Relaxed point defects in Pt5Ge (C2/m)

Each is one defect in a periodic cell, named by the atoms that it adds and removes. Nearby atoms may have rearranged, and its site needn't be the most stable one. Unless it was free, the lattice is the bulk crystal's, which may come from another functional.

One interstitial Ga atom (GaGe12Pt60), relaxed in r2SCAN with the lattice free:
73
Lattice="-3.7041 3.8368 8.8183 -11.1408 0.0396 -0.1185 -8.3167 -11.4106 -0.1014" pbc="T T T"
Pt -8.251 -9.905 -0.024
Pt -11.079 -9.021 -0.018
Pt -8.332 -5.155 -0.038
Pt -11.069 -1.32 -0.012
Pt -11.059 -6.188 0.051
Pt -13.726 -5.19 0.06
Pt -2.587 -2.316 0.334
Pt -7.79 0.06 1.036
Pt -4.808 -3.75 1.141
Pt -13.245 -7.74 1.243
Ge -4.145 -0.378 1.209
Pt -7.594 -7.519 1.286
Pt -10.343 -3.719 1.275
Ge -15.642 -7.423 1.548
Pt -1.844 0.17 1.501
Ge -7.266 -3.686 1.713
Ge -10.02 -7.597 1.819
Ge -10.078 0.159 1.829
Ge -12.757 -3.739 1.901
Pt -14.029 -10.283 2.174
Pt -16.849 -9.221 2.732
Pt -17.163 -5.575 2.664
Pt -5.948 -1.751 2.728
Pt -19.791 -9.434 2.795
Pt -11.527 -5.708 2.833
Pt -14.367 -5.595 2.757
Pt -8.771 -5.534 2.837
Pt -8.74 -1.89 2.772
Pt -11.544 -9.347 2.873
Pt -14.342 -1.786 2.896
Pt -11.529 -1.727 2.874
Ge -14.626 -9.234 4.183
Pt -18.523 -7.421 4.188
Pt -15.761 -3.679 4.163
Pt -12.967 -7.464 4.311
Pt -10.167 -3.681 4.283
Pt -7.384 -0.07 4.323
Pt -12.98 0.136 4.317
Pt -10.146 -7.51 4.445
Pt -12.951 -3.757 4.423
Pt -7.35 -3.626 4.421
Pt -10.088 0.1 4.41
Pt -15.81 -7.22 4.452
Pt -4.565 0.01 4.578
Pt -17.184 -5.409 5.798
Pt -11.567 1.96 5.823
Pt -11.577 -5.665 5.905
Pt -8.792 -5.488 5.876
Pt -14.359 -1.966 5.899
Pt -11.568 -1.774 5.857
Pt -8.711 2.053 5.888
Pt -14.369 -5.503 5.972
Pt -8.719 -1.858 5.953
Pt -3.298 2.056 6.004
Pt -5.956 -1.761 6.069
Pt -6.018 1.449 6.497
Ge -18.72 -7.473 6.692
Ge -10.318 -3.71 6.926
Ge -13.034 0.077 6.862
Ga -13.067 -7.533 6.999
Ge -15.854 -3.68 7.052
Pt -21.171 -7.481 7.279
Ge -7.664 -0.093 7.428
Pt -10.087 0.084 7.354
Pt -15.519 -7.6 7.455
Pt -12.741 -3.721 7.509
Pt -18.327 -3.596 7.511
Pt -15.341 -0.006 7.614
Pt -17.659 -6.107 8.401
Pt -20.412 -5.081 8.62
Pt -9.474 2.422 8.576
Pt -9.34 -2.276 8.735
Pt -12.102 1.503 8.679
